Relaxed point defects in CoPt2Hf3SnSb2 (Imm2)

Each is one defect in a periodic cell, named by the atoms that it adds and removes. Nearby atoms may have rearranged, and its site needn't be the most stable one. Unless it was free, the lattice is the bulk crystal's, which may come from another functional.

One Co vacancy (Co5Hf18Pt12Sb12Sn6), relaxed in r2SCAN:
53
Lattice="6.6398 6.6235 3.1359 -6.6398 6.6235 3.1359 4.4266 0 12.5438" pbc="T T T"
Sb 0 2.102 1.478
Pt 2.223 2.219 3.158
Sb -2.238 4.535 4.638
Sb 2.239 4.533 4.639
Hf -4.576 6.627 4.594
Hf 4.575 6.627 4.59
Sb -2.221 8.721 4.638
Sb 2.222 8.722 4.638
Hf 0.001 2.117 4.717
Hf 0 6.62 4.651
Pt 0.001 4.419 6.27
Pt 4.416 4.412 6.296
Pt 0 8.808 6.27
Pt 4.417 8.845 6.293
Sb -0.001 11.155 7.742
Sb 4.426 2.115 7.787
Hf -2.208 4.514 7.872
Hf 2.209 4.513 7.873
Hf -2.2 8.753 7.868
Hf 2.199 8.757 7.867
Sn -4.419 6.633 7.961
Sn 0.001 6.626 7.967
Sn 4.419 6.635 7.951
Pt 2.21 2.215 9.402
Co -2.208 6.623 9.416
Co 2.21 6.627 9.424
Co 6.638 6.624 9.431
Pt 2.223 11.036 9.433
Sb 2.225 4.497 10.91
Sb 6.627 4.493 10.903
Hf -0.01 6.62 10.947
Hf 4.429 6.625 10.933
Hf 8.86 6.618 10.949
Sb 2.21 8.739 10.912
Sb 6.644 8.739 10.903
Hf -0.001 11.145 10.991
Hf 4.425 1.956 11.094
Pt 0.002 4.401 12.54
Pt 4.429 4.432 12.546
Pt 0.002 8.842 12.535
Pt 4.428 8.829 12.552
Hf 2.211 4.498 14.14
Hf 6.643 4.495 14.14
Hf 2.204 8.729 14.146
Hf 6.65 8.729 14.148
Sb 4.426 11.125 14.058
Sn 0.005 6.616 14.233
Sn 4.428 6.617 14.222
Sn 8.846 6.614 14.233
Co 2.243 6.62 15.671
Co 6.61 6.619 15.675
Pt 2.21 11.023 15.672
Hf 4.425 11.276 17.362
